Relaxed structures: LaCo2Ga5

In LaCo2Ga5, a fraction x of the Co atoms was replaced by Ni. Every composition used one cell of 8 atoms with 2 of these sites, and the atoms and the lattice relaxed.

LaCo2Ga5 (Immm), relaxed in PBEsol (our DFT code):
{"group": "Immm", "cell": {"a": 3.968, "b": 6.83, "c": 9.701}, "sites": [["Co", "4j", 0, 0.5, 0.2326], ["Ga", "2d", 0, 0.5, 0], ["Ga", "8l", 0, 0.193, 0.3407], ["La", "2a", 0, 0, 0]]}

LaCo2Ga5 (Immm), relaxed in SOGGA (VASP):
{"group": "Immm", "cell": {"a": 3.945, "b": 6.83, "c": 9.625}, "sites": [["Co", "4j", 0, 0.5, 0.2343], ["Ga", "2d", 0, 0.5, 0], ["Ga", "8l", 0, 0.1923, 0.3413], ["La", "2a", 0, 0, 0]]}

LaCo2Ga5 (Immm), relaxed in r2SCAN+rVV10 (our DFT code):
{"group": "Immm", "cell": {"a": 3.988, "b": 6.819, "c": 9.758}, "sites": [["Co", "4j", 0, 0.5, 0.2308], ["Ga", "2d", 0, 0.5, 0], ["Ga", "8l", 0, 0.1926, 0.339], ["La", "2a", 0, 0, 0]]}

LaCo2Ga5 (Immm), relaxed in HSE06 (our DFT code):
{"group": "Immm", "cell": {"a": 4.014, "b": 6.824, "c": 9.808}, "sites": [["Co", "4j", 0, 0.5, 0.2288], ["Ga", "2d", 0, 0.5, 0], ["Ga", "8l", 0, 0.1935, 0.3377], ["La", "2a", 0, 0, 0]]}

LaCoNiGa5 (Imm2), relaxed in PBEsol (our DFT code):
{"group": "Imm2", "cell": {"a": 3.98, "b": 6.851, "c": 9.664}, "sites": [["Co", "2b", 0, 0.5, 0.2321], ["Ga", "2b", 0, 0.5, 0.9991], ["Ga", "4d", 0, 0.1907, 0.6589], ["Ga", "4d", 0, 0.1946, 0.3428], ["La", "2a", 0, 0, 0.0006], ["Ni", "2b", 0, 0.5, 0.7647]]}

LaCoNiGa5 (Imm2), relaxed in SOGGA (VASP):
{"group": "Imm2", "cell": {"a": 3.958, "b": 6.848, "c": 9.597}, "sites": [["Co", "2b", 0, 0.5, 0.2338], ["Ga", "2b", 0, 0.5, 0.9992], ["Ga", "4d", 0, 0.1903, 0.6584], ["Ga", "4d", 0, 0.1939, 0.3432], ["La", "2a", 0, 0, 0.0003], ["Ni", "2b", 0, 0.5, 0.7633]]}

LaCoNiGa5 (Imm2), relaxed in r2SCAN+rVV10 (our DFT code):
{"group": "Imm2", "cell": {"a": 3.996, "b": 6.848, "c": 9.709}, "sites": [["Co", "2b", 0, 0.5, 0.2307], ["Ga", "2b", 0, 0.5, 0.9991], ["Ga", "4d", 0, 0.1903, 0.6604], ["Ga", "4d", 0, 0.1942, 0.3412], ["La", "2a", 0, 0, 0.0007], ["Ni", "2b", 0, 0.5, 0.7662]]}

LaCoNiGa5 (Imm2), relaxed in HSE06 (our DFT code):
{"group": "Imm2", "cell": {"a": 4.017, "b": 6.863, "c": 9.778}, "sites": [["Co", "2b", 0, 0.5, 0.2286], ["Ga", "2b", 0, 0.5, 0.9991], ["Ga", "4d", 0, 0.1907, 0.6611], ["Ga", "4d", 0, 0.1963, 0.3407], ["La", "2a", 0, 0, 0.001], ["Ni", "2b", 0, 0.5, 0.7676]]}

LaNi2Ga5 (Immm), relaxed in PBEsol (our DFT code):
{"group": "Immm", "cell": {"a": 3.989, "b": 6.886, "c": 9.606}, "sites": [["Ga", "2d", 0, 0.5, 0], ["Ga", "8l", 0, 0.192, 0.3441], ["La", "2a", 0, 0, 0], ["Ni", "4j", 0, 0.5, 0.236]]}

LaNi2Ga5 (Immm), relaxed in r2SCAN+rVV10 (our DFT code):
{"group": "Immm", "cell": {"a": 4.002, "b": 6.883, "c": 9.642}, "sites": [["Ga", "2d", 0, 0.5, 0], ["Ga", "8l", 0, 0.1915, 0.3429], ["La", "2a", 0, 0, 0], ["Ni", "4j", 0, 0.5, 0.2347]]}
